Relaxed surfaces of Ga2Ca11O36Na2Mg21 (P3m1)

Miller indices refer to the conventional cell with roughly a = 6.2 Å, c = 22.9 Å. A slab's termination, or an adsorbate's site, needn't be the most stable one. Unless it was free, the lattice is the bulk crystal's, which may come from another functional.

A (10-11) slab (22 Ca, 4 Ga, 42 Mg, 4 Na and 72 O atoms), relaxed in r2SCAN with the first 52 atoms held:
144
Lattice="6.2402 0 0 3.1201 23.5273 0 0 0 25.5393" pbc="T T F"
O 3.12 9.873 11.007
O 6.24 9.871 11.005
Ca 4.684 21.643 11.011
Ca 7.796 21.643 11.011
Mg 3.12 3.171 11.283
Ga 6.24 3.154 11.272
O 4.674 15.218 11.347
O 7.806 15.218 11.347
Mg 1.56 8.55 11.62
Mg 4.68 8.55 11.62
O 6.24 20.072 11.564
O 1.454 1.928 11.846
O 4.786 1.928 11.846
O 3.12 20.194 11.8
Ca 3.12 13.647 11.898
Ca 6.24 13.647 11.898
O 3.12 7.143 12.207
O 6.24 7.15 12.216
Mg 4.684 18.704 12.164
Mg 7.796 18.704 12.164
O 4.682 11.982 12.432
O 7.798 11.982 12.432
Na 3.12 0.415 12.477
Mg 6.24 0.388 12.496
O 6.24 17.339 12.697
Ca 1.563 5.568 12.77
Ca 4.677 5.568 12.77
O 3.12 17.361 12.774
Mg 3.12 10.669 13.045
Mg 6.24 10.668 13.046
O 4.519 22.502 13.158
O 7.962 22.502 13.158
O 3.12 3.914 13.303
O 6.24 3.921 13.268
Mg 4.697 16.013 13.392
Mg 7.783 16.013 13.392
O 1.562 9.25 13.638
O 4.678 9.25 13.638
Ga 3.12 21.002 13.634
Ca 6.24 21.024 13.634
Mg 1.565 2.552 13.903
Mg 4.675 2.552 13.903
O 3.12 14.599 13.967
O 6.24 14.623 13.979
O 4.505 19.643 14.135
O 7.975 19.643 14.135
Mg 3.12 7.933 14.251
Mg 6.24 7.929 14.25
O 6.24 1.229 14.52
Ca 4.68 13.026 14.528
Ca 7.8 13.026 14.528
O 3.12 1.266 14.654
Ca 4.682 6.086 7.171
O 6.24 18.276 7.713
O 1.746 0.043 7.991
O 4.494 0.043 7.995
O 6.155 4.893 8.043
Ca 3.12 22.269 7.979
O 3.197 4.924 8.066
Mg 3.122 11.517 8.068
Mg 6.239 11.53 8.077
Mg 4.85 17.169 8.383
Mg 7.63 17.169 8.383
O 1.558 10.41 8.453
O 4.683 10.421 8.48
Ga 6.238 22.41 8.544
O 3.12 16.015 8.567
Mg 1.581 3.725 8.695
Mg 4.658 3.627 8.814
O 6.24 15.748 8.804
O 4.853 20.952 8.872
O 7.627 20.952 8.872
O 4.679 7.696 9.17
Mg 3.103 9 9.156
Mg 6.261 9.003 9.153
Ca 4.644 14.369 9.169
Ca 7.836 14.37 9.169
Mg 6.24 19.534 9.226
O 3.111 2.454 9.428
O 6.246 2.469 9.457
Na 3.12 19.5 9.508
O 1.564 7.827 9.6
O 3.117 12.612 9.696
O 6.244 12.628 9.695
Mg 1.572 1.016 9.767
Mg 4.67 0.984 9.784
Ca 3.087 6.094 9.98
Ca 6.274 6.1 9.956
O 4.676 17.894 10.23
O 7.804 17.894 10.23
O 6.24 23.179 10.397
Mg 1.559 11.261 10.53
Mg 4.682 11.262 10.53
O 3.119 23.256 10.51
O 1.524 4.558 10.687
O 4.724 4.56 10.718
Mg 6.24 16.645 10.823
Mg 3.12 16.689 10.801
Mg 3.12 18.069 14.728
O 1.557 6.491 14.846
Na 6.24 18.109 14.783
O 4.698 6.488 14.877
O 3.12 11.441 14.971
O 6.243 11.44 15.02
Mg 7.873 23.31 15.047
Mg 4.604 23.313 15.052
O 4.63 16.711 15.391
O 7.851 16.711 15.392
Ca 6.23 5.031 15.642
Ca 3.144 5.06 15.625
Mg 1.59 10.152 15.744
O 3.117 21.969 15.719
Mg 4.657 10.118 15.758
Mg 6.24 15.25 15.866
O 6.243 22.041 15.854
O 4.645 3.251 15.983
O 3.132 8.676 16.097
O 6.231 8.681 16.108
O 1.623 3.307 16.179
Mg 3.12 15.327 16.157
Ga 3.139 2.097 16.341
Ca 4.694 20.318 16.341
Ca 7.785 20.316 16.341
Mg 6.235 2 16.403
O 4.733 14.041 16.565
O 7.748 14.041 16.565
Mg 1.561 7.55 16.677
O 3.12 18.922 16.746
Mg 4.689 7.472 16.813
O 1.637 0.798 17.052
O 4.581 0.819 17.074
O 6.24 18.722 17.125
Mg 4.522 17.526 17.234
Mg 7.959 17.526 17.234
Ca 6.24 12.417 17.33
Mg 6.231 23.173 17.439
O 6.341 6.234 17.539
O 3.057 6.267 17.541
Ca 3.121 12.588 17.471
O 1.631 11.018 17.564
O 4.61 11.017 17.566
O 3.12 16.413 17.895
Na 3.11 23.051 17.887
Ca 1.594 5.38 18.664

A (10-11) slab (22 Ca, 4 Ga, 42 Mg, 4 Na and 72 O atoms), relaxed in r2SCAN with the first 54 atoms held:
144
Lattice="6.2402 0 0 3.1201 23.5273 0 0 0 25.4131" pbc="T T F"
O 3.12 18.581 10.812
Ca 1.557 6.81 10.885
Ca 4.683 6.81 10.885
O 6.24 18.602 10.89
Mg 3.12 11.909 11.161
Mg 6.24 11.911 11.161
O 1.721 0.216 11.274
O 4.519 0.216 11.274
O 3.12 5.162 11.383
O 6.24 5.155 11.418
Mg 4.663 17.254 11.508
Mg 7.817 17.254 11.508
Ga 6.24 22.243 11.749
Ca 3.12 22.266 11.75
O 1.558 10.491 11.753
O 4.682 10.491 11.753
Mg 1.555 3.793 12.019
Mg 4.686 3.793 12.019
O 6.24 15.841 12.082
O 3.12 15.865 12.095
O 4.855 20.884 12.25
O 7.625 20.884 12.25
Mg 3.12 9.17 12.366
Mg 6.24 9.175 12.367
O 3.12 2.47 12.635
Ca 4.68 14.268 12.643
Ca 7.8 14.268 12.643
O 6.24 2.507 12.77
Mg 6.24 19.323 12.916
Na 3.12 19.375 12.923
O 1.566 7.762 12.963
O 4.674 7.762 12.963
Mg 1.581 1.018 13.205
Mg 4.659 1.018 13.205
O 3.12 12.604 13.174
O 6.24 12.608 13.177
Ca 3.12 6.178 13.511
Ca 6.24 6.19 13.51
O 4.741 17.936 13.545
O 7.739 17.936 13.545
O 6.24 23.186 13.632
Mg 1.561 11.29 13.792
Mg 4.68 11.29 13.792
O 3.12 23.293 13.848
O 1.529 4.529 14.065
O 4.711 4.529 14.065
Mg 3.12 16.641 14.109
Mg 6.24 16.618 14.124
O 3.12 9.873 14.383
O 6.24 9.871 14.38
Ca 4.684 21.643 14.387
Ca 7.796 21.643 14.387
Ga 6.24 3.154 14.648
Mg 3.12 3.171 14.658
Na 6.24 20.225 7.515
O 3.12 3.47 7.63
O 1.537 8.744 7.898
O 4.703 8.744 7.898
Ca 6.24 7.331 7.992
Ca 3.12 7.391 7.952
O 3.12 13.271 8.039
O 6.24 13.309 8.044
Mg 3.12 20.068 8.113
Mg 1.711 2.271 8.198
Mg 4.529 2.271 8.198
O 6.24 1.142 8.272
O 4.664 19.08 8.369
O 7.817 19.08 8.369
O 3.12 0.9 8.604
Mg 4.691 12.259 8.587
Mg 7.789 12.259 8.587
O 1.573 5.652 8.865
O 4.668 5.652 8.865
Mg 6.24 17.712 9.028
Mg 3.12 17.615 9.064
Ca 4.678 23.012 9.113
Ca 7.803 23.012 9.113
Ga 3.12 4.526 9.226
O 3.12 11.057 9.334
O 6.24 11.056 9.337
O 4.693 16.502 9.48
O 7.787 16.502 9.48
O 3.12 21.393 9.5
Mg 6.24 4.52 9.572
Mg 1.553 9.66 9.663
Mg 4.687 9.66 9.663
Ca 3.12 14.743 9.706
Ca 6.24 14.777 9.721
O 6.24 21.453 9.78
O 1.63 3.099 10.027
O 4.611 3.099 10.027
O 3.12 8.333 10.421
O 6.24 8.326 10.435
Mg 4.754 19.908 10.365
Mg 7.727 19.908 10.365
O 4.677 13.247 10.632
O 7.803 13.247 10.632
Mg 3.12 1.711 10.715
Na 6.24 1.694 10.658
O 4.685 15.147 14.8
O 7.796 15.147 14.8
Mg 1.56 8.505 14.882
Mg 4.68 8.505 14.882
O 6.24 20.062 14.903
O 3.12 20.141 15.015
O 1.518 1.979 15.163
O 4.722 1.979 15.163
Ca 3.12 13.671 15.305
Ca 6.24 13.665 15.309
Mg 4.696 18.783 15.589
Mg 7.784 18.783 15.589
O 3.12 7.138 15.675
O 6.24 7.133 15.69
Na 3.12 0.25 15.899
O 3.12 17.257 16.019
O 6.24 17.269 16.077
O 4.679 12.039 16.164
O 7.801 12.039 16.164
Mg 6.24 0.171 16.272
Ca 1.591 5.478 16.308
Ca 4.649 5.478 16.308
Mg 3.12 10.68 16.27
Mg 6.24 10.678 16.271
O 6.24 4.008 16.518
O 4.527 22.363 16.539
O 7.954 22.363 16.539
Mg 4.673 16.162 16.589
Mg 7.807 16.162 16.589
O 3.12 3.759 16.83
O 1.56 9.328 16.882
O 4.68 9.328 16.882
Ga 3.12 20.831 16.87
Mg 1.399 2.619 17.053
Mg 4.841 2.619 17.053
Mg 3.12 8.198 17.406
Mg 6.24 8.19 17.399
O 4.507 19.7 17.393
O 7.973 19.7 17.393
Ca 6.24 20.998 17.427
O 3.12 14.638 17.475
O 6.24 14.624 17.48
O 6.24 1.527 17.705
Ca 4.678 13.358 18.139
Ca 7.803 13.358 18.139

A (10-10) slab (22 Ca, 4 Ga, 42 Mg, 4 Na and 72 O atoms), relaxed in r2SCAN with the first 60 atoms held:
144
Lattice="6.2402 0 0 0 22.8982 0 0 0 25.8283" pbc="T T F"
O 1.735 21.647 10.976
O 4.505 21.647 10.976
Mg 1.581 2.531 11.065
Mg 4.659 2.531 11.065
O 1.529 6.146 11.095
O 4.711 6.146 11.095
Mg 1.56 10.273 11.077
Mg 4.68 10.273 11.077
O 1.558 13.8 11.079
O 4.682 13.8 11.079
Mg 1.543 17.943 11.087
Mg 4.697 17.943 11.087
O 3.12 1.306 11.792
O 0 1.46 11.978
Ga 0 4.941 11.978
Mg 3.12 4.96 11.984
O 0 9.047 11.978
O 3.12 9.039 11.971
Mg 0 12.662 11.978
Mg 3.12 12.663 11.977
O 0 16.726 11.978
O 3.12 16.699 11.971
Na 0 20.333 11.978
Mg 3.12 20.28 11.983
O 1.454 3.88 12.818
O 4.786 3.88 12.818
Ca 1.563 7.635 12.881
Ca 4.677 7.635 12.881
O 1.562 11.418 12.88
O 4.678 11.418 12.88
Ca 1.56 15.297 12.879
Ca 4.68 15.297 12.879
O 1.621 19.075 12.914
O 4.619 19.075 12.914
Ca 1.564 22.876 12.881
Ca 4.676 22.876 12.881
O 0 6.146 13.744
Mg 0 2.531 13.804
Na 3.12 2.553 13.779
O 3.12 6.147 13.779
Mg 0 10.273 13.779
Mg 3.12 10.277 13.779
O 0 13.8 13.777
O 3.12 13.804 13.779
Mg 0 17.943 13.76
Mg 3.12 17.925 13.779
O 3.12 21.474 13.779
O 0 21.647 13.981
Mg 1.565 4.96 14.677
Mg 4.675 4.96 14.677
O 1.554 9.039 14.684
O 4.686 9.039 14.684
Mg 1.56 12.663 14.68
Mg 4.681 12.663 14.68
O 1.554 16.699 14.684
O 4.686 16.699 14.684
Mg 1.564 20.28 14.678
Mg 4.676 20.28 14.678
O 1.399 1.306 14.773
O 4.841 1.306 14.773
O 1.667 18.767 7.692
O 3.109 12.298 8.169
Na 0.01 2.519 8.295
O 0.002 5.798 8.529
O 6.226 13.433 8.51
O 6.082 21.071 8.488
O 3.122 5.789 8.558
Mg 3.013 17.819 8.613
Mg 0.179 17.88 8.558
O 3.116 21.624 8.643
Mg 0 10.256 8.663
Mg 3.116 10.422 8.659
Mg 3.128 2.384 8.804
Mg 1.61 20.376 8.794
O 1.574 9.272 9.116
O 4.664 9.274 9.112
O 4.681 16.822 9.089
O 1.66 1.381 9.329
O 4.606 1.406 9.326
Mg 1.55 5.043 9.393
Mg 4.695 5.041 9.391
Mg 1.537 12.677 9.355
Mg 4.687 12.657 9.357
O 1.586 16.667 9.408
Mg 4.54 20.42 9.402
Ca 0 7.537 9.808
Ca 3.12 7.58 9.756
Ca 6.218 15.199 9.814
Ca 6.239 22.806 9.829
Ca 3.153 15.32 10.056
Ga 3.08 22.775 10.093
O 6.181 19.003 10.162
O 3.183 19.069 10.239
O 3.117 3.716 10.266
O 6.239 11.387 10.257
O 0.002 3.803 10.367
O 3.125 11.379 10.449
Ga 6.144 0.051 15.541
O 0.03 3.777 15.536
O 0.009 11.426 15.526
O 3.104 11.432 15.517
O 3.134 3.786 15.622
Ca 3.137 7.625 15.635
Ca 3.197 15.237 15.649
O 0.055 19.109 15.561
O 3.098 19.091 15.588
Ca 6.181 7.635 15.673
Ca 6.205 15.247 15.693
Ca 3.104 22.851 15.691
Mg 4.753 2.581 16.297
Mg 4.653 10.322 16.267
Mg 1.614 17.806 16.329
Mg 4.663 17.974 16.333
O 4.886 21.671 16.32
Mg 1.55 2.581 16.524
O 4.591 6.016 16.546
O 4.688 13.768 16.493
O 1.525 6.277 16.608
Mg 1.556 10.277 16.606
O 1.595 13.998 16.681
O 1.437 21.577 16.803
Mg 6.108 20.391 17.093
O 6.141 1.351 17.29
Ga 3.225 4.785 17.255
Mg 0.029 4.876 17.258
Mg 3.139 12.511 17.279
Mg 6.227 12.519 17.285
O 3.006 1.382 17.483
O 0.072 8.93 17.544
O 3.17 8.971 17.501
O 0.205 16.746 17.496
O 3.206 16.833 17.494
Na 3.273 20.372 17.517
O 4.704 3.826 18.024
O 1.701 4.075 18.048
O 4.687 11.481 17.966
O 1.561 11.649 18.067
O 5.017 19.207 18.126
Ca 1.647 7.722 18.334
Ca 1.386 0.226 18.38
Ca 1.716 15.442 18.357
Ca 4.535 1.919 18.924
Ca 4.749 9.699 18.915
Ca 4.885 17.323 18.956

A (0001) slab (11 Ca, 2 Ga, 21 Mg, 2 Na and 36 O atoms), relaxed in r2SCAN with the first 44 atoms held:
72
Lattice="6.2402 0 0 -3.1201 5.4041 0 0 0 37.9297" pbc="T T F"
Mg 1.56 0.9 12.549
Mg 4.681 0.9 12.549
Mg 0 3.603 12.548
Mg 3.12 3.603 12.549
O 0 1.804 13.686
O 3.12 1.801 13.691
O -1.558 4.502 13.686
O 1.558 4.502 13.686
Ca 0 0 15.184
Ca 3.12 0 15.184
Ca -1.56 2.702 15.184
Ca 1.56 2.702 15.184
O 1.554 0.897 16.586
O 4.686 0.897 16.586
O 0 3.603 16.612
O 3.12 3.61 16.586
Mg 0 1.821 17.83
Mg 3.12 1.801 17.812
Mg -1.543 4.494 17.83
Mg 1.543 4.494 17.83
O 0 0 19
O 3.12 0.071 18.961
O 1.621 2.667 18.961
O 4.619 2.667 18.961
Mg 1.564 0.903 20.166
Mg 4.676 0.903 20.166
Na 0 3.603 20.219
Mg 3.12 3.598 20.166
O 3.12 1.801 21.361
O 0 1.599 21.533
O -1.735 4.604 21.533
O 1.735 4.604 21.533
Ga 0 0 22.741
Ca 3.12 0.005 22.763
Ca 1.564 2.7 22.763
Ca 4.676 2.7 22.763
O 1.399 0.808 24.091
O 4.841 0.808 24.091
O 3.12 3.789 24.091
O 0 3.603 24.245
Mg 0 1.777 25.315
Na 3.12 1.801 25.337
Mg -1.581 4.516 25.315
Mg 1.581 4.516 25.315
Ca 0.075 0.044 7.83
Ca -1.485 2.745 7.83
O 4.727 0.927 8.921
O 3.167 3.63 8.921
O 1.509 0.871 9.051
O -0.051 3.573 9.051
Mg 3.045 1.758 10.079
Mg 1.485 4.46 10.078
Mg 0.045 1.827 10.212
Mg -1.515 4.529 10.212
O 3.13 0.006 11.332
O 1.57 2.707 11.332
O 4.674 2.699 11.338
O 3.115 5.401 11.339
O 0.015 0.009 26.599
O -1.483 2.746 26.633
O 1.473 2.793 26.658
O 0.035 5.284 26.658
Mg 1.546 0.893 27.692
Ga -0.058 3.569 27.676
Mg 4.772 0.943 27.822
Mg 3.203 3.661 27.822
O 0.063 1.921 28.834
O -1.425 4.498 28.834
O 3.077 1.776 28.967
O 1.592 4.522 29.036
Ca 1.527 2.688 30.103
Ca -0.029 5.383 30.103
